Relaxed structures from a DFT study of these cases:
- Ge in place of one Ir atom in the top plane of the Ir(100) surface
- Ge in place of one Ir atom 1.8 Å below the Ir(100) surface
- Ge in place of one Ir atom 3.8 Å below the Ir(100) surface

They can include metastable forms, forms that only their symmetry keeps from distorting, and reference structures, such as a clean host or a free molecule. Many lattices were held, and may come from another functional. Learned potentials proposed many of the starting structures, and made any amorphous part.

A slab (1 Ge and 47 Ir atoms), relaxed in rev-vdW-DF2 with the first 16 atoms held:
48
Lattice="7.7231 0 0 0 7.7231 0 0 0 23.2" pbc="T T F"
Ir 1.931 0 5.5
Ir 5.792 0 5.5
Ir 0 1.931 5.5
Ir 3.862 1.931 5.5
Ir 1.931 3.862 5.5
Ir 5.792 3.862 5.5
Ir 0 5.792 5.5
Ir 3.862 5.792 5.5
Ir 0 0 7.431
Ir 3.862 0 7.431
Ir 1.931 1.931 7.431
Ir 5.792 1.931 7.431
Ir 0 3.862 7.431
Ir 3.862 3.862 7.431
Ir 1.931 5.792 7.431
Ir 5.792 5.792 7.431
Ir 5.792 3.863 9.348
Ir 3.863 5.794 9.35
Ir 7.721 5.794 9.35
Ir 5.792 7.721 9.348
Ir 3.871 1.929 9.359
Ir 7.713 1.929 9.359
Ir 1.931 3.869 9.358
Ir 1.931 7.718 9.362
Ir 3.862 0.001 11.288
Ir 7.721 0.001 11.289
Ir 1.93 1.927 11.309
Ir 5.792 1.936 11.284
Ir 0.017 3.863 11.289
Ir 3.844 3.863 11.29
Ir 1.93 5.798 11.293
Ir 5.792 5.782 11.285
Ir 1.93 0.037 13.244
Ir 5.792 0.011 13.194
Ir 0.027 1.924 13.25
Ir 3.834 1.923 13.25
Ir 5.792 3.852 13.18
Ir 0.012 5.781 13.208
Ir 3.85 5.781 13.208
Ir 1.93 3.823 13.261
Ir 5.792 1.91 15.031
Ir 5.792 5.808 15.04
Ir 3.893 7.689 15.028
Ir 7.69 7.689 15.029
Ir 3.948 3.875 15.083
Ir 7.635 3.875 15.084
Ir 1.931 5.824 15.07
Ge 1.93 3.533 16.335

A slab (1 Ge and 47 Ir atoms), relaxed in rev-vdW-DF2 with the first 16 atoms held:
48
Lattice="7.7231 0 0 0 7.7231 0 0 0 23.2" pbc="T T F"
Ir 1.931 0 5.5
Ir 5.792 0 5.5
Ir 0 1.931 5.5
Ir 3.862 1.931 5.5
Ir 1.931 3.862 5.5
Ir 5.792 3.862 5.5
Ir 0 5.792 5.5
Ir 3.862 5.792 5.5
Ir 0 0 7.431
Ir 3.862 0 7.431
Ir 1.931 1.931 7.431
Ir 5.792 1.931 7.431
Ir 0 3.862 7.431
Ir 3.862 3.862 7.431
Ir 1.931 5.792 7.431
Ir 5.792 5.792 7.431
Ir 5.792 3.866 9.348
Ir 3.866 5.792 9.348
Ir 7.719 5.792 9.348
Ir 5.792 7.719 9.348
Ir 3.868 1.931 9.358
Ir 7.717 1.931 9.358
Ir 1.931 3.868 9.358
Ir 1.931 7.717 9.358
Ir 0.001 0.001 11.291
Ir 3.86 0.001 11.291
Ir 1.931 1.931 11.302
Ir 5.792 1.931 11.278
Ir 0 3.861 11.291
Ir 3.86 3.86 11.291
Ir 1.931 5.792 11.278
Ir 5.792 5.792 11.298
Ir 1.93 0.005 13.233
Ir 5.792 0.01 13.214
Ir 0.005 1.931 13.233
Ir 3.856 1.931 13.233
Ir 1.93 3.857 13.233
Ir 5.792 3.851 13.214
Ir 0.01 5.792 13.214
Ir 3.851 5.792 13.214
Ir 5.792 1.931 15.059
Ir 3.881 3.881 15.063
Ir 7.703 3.881 15.063
Ir 1.93 5.792 15.059
Ir 5.792 5.792 15.055
Ir 3.881 7.704 15.063
Ir 7.703 7.704 15.063
Ge 1.93 1.931 15.299

A slab (1 Ge and 47 Ir atoms), relaxed in rev-vdW-DF2 with the first 16 atoms held:
48
Lattice="7.7231 0 0 0 7.7231 0 0 0 23.2" pbc="T T F"
Ir 1.931 0 5.5
Ir 5.792 0 5.5
Ir 0 1.931 5.5
Ir 3.862 1.931 5.5
Ir 1.931 3.862 5.5
Ir 5.792 3.862 5.5
Ir 0 5.792 5.5
Ir 3.862 5.792 5.5
Ir 0 0 7.431
Ir 3.862 0 7.431
Ir 1.931 1.931 7.431
Ir 5.792 1.931 7.431
Ir 0 3.862 7.431
Ir 3.862 3.862 7.431
Ir 1.931 5.792 7.431
Ir 5.792 5.792 7.431
Ir 1.931 0 9.348
Ir 5.793 0 9.349
Ir 0.001 1.932 9.35
Ir 3.861 1.931 9.35
Ir 5.792 3.862 9.348
Ir 0.001 5.792 9.35
Ir 3.861 5.792 9.35
Ir 1.931 3.862 9.363
Ir 3.867 0 11.278
Ir 7.719 0 11.278
Ir 1.931 1.929 11.294
Ir 5.793 1.926 11.278
Ir 3.864 3.862 11.294
Ir 7.722 3.862 11.294
Ir 1.931 5.795 11.294
Ir 5.793 5.797 11.278
Ir 1.931 0 13.234
Ir 5.793 0 13.243
Ir 3.888 1.905 13.221
Ir 7.698 1.905 13.221
Ge 1.932 3.862 13.221
Ir 5.793 3.862 13.234
Ir 3.888 5.819 13.221
Ir 7.697 5.819 13.221
Ir 1.931 1.959 15.039
Ir 0.029 3.862 15.038
Ir 3.834 3.862 15.039
Ir 1.931 5.764 15.039
Ir 0.006 0 15.071
Ir 3.857 0 15.071
Ir 5.794 1.936 15.071
Ir 5.793 5.788 15.071

A slab (1 Ge and 47 Ir atoms), relaxed in rev-vdW-DF2 with the first 16 atoms held:
48
Lattice="7.7231 0 0 0 7.7231 0 0 0 23.2" pbc="T T F"
Ir 1.931 0 5.5
Ir 5.792 0 5.5
Ir 0 1.931 5.5
Ir 3.862 1.931 5.5
Ir 1.931 3.862 5.5
Ir 5.792 3.862 5.5
Ir 0 5.792 5.5
Ir 3.862 5.792 5.5
Ir 0 0 7.431
Ir 3.862 0 7.431
Ir 1.931 1.931 7.431
Ir 5.792 1.931 7.431
Ir 0 3.862 7.431
Ir 3.862 3.862 7.431
Ir 1.931 5.792 7.431
Ir 5.792 5.792 7.431
Ir 5.792 0 9.343
Ir 0.001 1.932 9.346
Ir 3.86 1.932 9.346
Ir 0.001 5.791 9.346
Ir 3.861 5.791 9.346
Ir 1.931 0 9.358
Ir 1.931 3.862 9.375
Ir 5.793 3.861 9.358
Ir 3.864 0 11.266
Ir 7.722 0 11.266
Ir 1.931 1.948 11.301
Ir 5.793 1.929 11.266
Ir 0.018 3.862 11.301
Ir 3.844 3.861 11.302
Ir 1.931 5.774 11.302
Ir 5.793 5.794 11.266
Ir 1.931 0.001 13.199
Ir 5.792 0 13.232
Ir 0.012 1.943 13.205
Ir 3.85 1.942 13.205
Ir 5.793 3.861 13.198
Ir 0.012 5.781 13.205
Ir 3.85 5.781 13.205
Ir 3.864 0 15.036
Ir 7.721 0.001 15.035
Ir 5.793 1.928 15.035
Ir 1.931 1.996 14.985
Ir 0.064 3.862 14.986
Ir 3.799 3.862 14.986
Ir 1.931 5.73 14.986
Ir 5.793 5.795 15.035
Ge 1.932 3.863 16.713

A slab (1 Ge and 47 Ir atoms), relaxed in rev-vdW-DF2 with the first 16 atoms held:
48
Lattice="7.7231 0 0 0 7.7231 0 0 0 23.2" pbc="T T F"
Ir 1.931 0 5.5
Ir 5.792 0 5.5
Ir 0 1.931 5.5
Ir 3.862 1.931 5.5
Ir 1.931 3.862 5.5
Ir 5.792 3.862 5.5
Ir 0 5.792 5.5
Ir 3.862 5.792 5.5
Ir 0 0 7.431
Ir 3.862 0 7.431
Ir 1.931 1.931 7.431
Ir 5.792 1.931 7.431
Ir 0 3.862 7.431
Ir 3.862 3.862 7.431
Ir 1.931 5.792 7.431
Ir 5.792 5.792 7.431
Ir 1.934 0 9.348
Ir 5.789 0 9.348
Ir 0 1.934 9.348
Ir 0 5.789 9.348
Ir 3.862 1.925 9.355
Ir 1.925 3.861 9.354
Ir 5.798 3.861 9.355
Ir 3.862 5.798 9.354
Ir 0 0 11.29
Ir 3.862 0 11.292
Ir 1.912 1.911 11.291
Ir 5.812 1.912 11.292
Ir 0.001 3.861 11.292
Ge 3.862 3.861 11.272
Ir 1.912 5.811 11.291
Ir 5.812 5.811 11.291
Ir 1.933 0 13.243
Ir 5.792 0 13.244
Ir 0.001 1.932 13.244
Ir 3.862 1.94 13.24
Ir 1.94 3.861 13.24
Ir 5.784 3.861 13.24
Ir 0.001 5.791 13.244
Ir 3.862 5.783 13.24
Ir 0.001 0 15.064
Ir 3.862 0 15.059
Ir 1.927 1.926 15.075
Ir 5.798 1.926 15.075
Ir 0.001 3.861 15.059
Ir 3.863 3.861 15.064
Ir 1.927 5.797 15.075
Ir 5.798 5.797 15.075
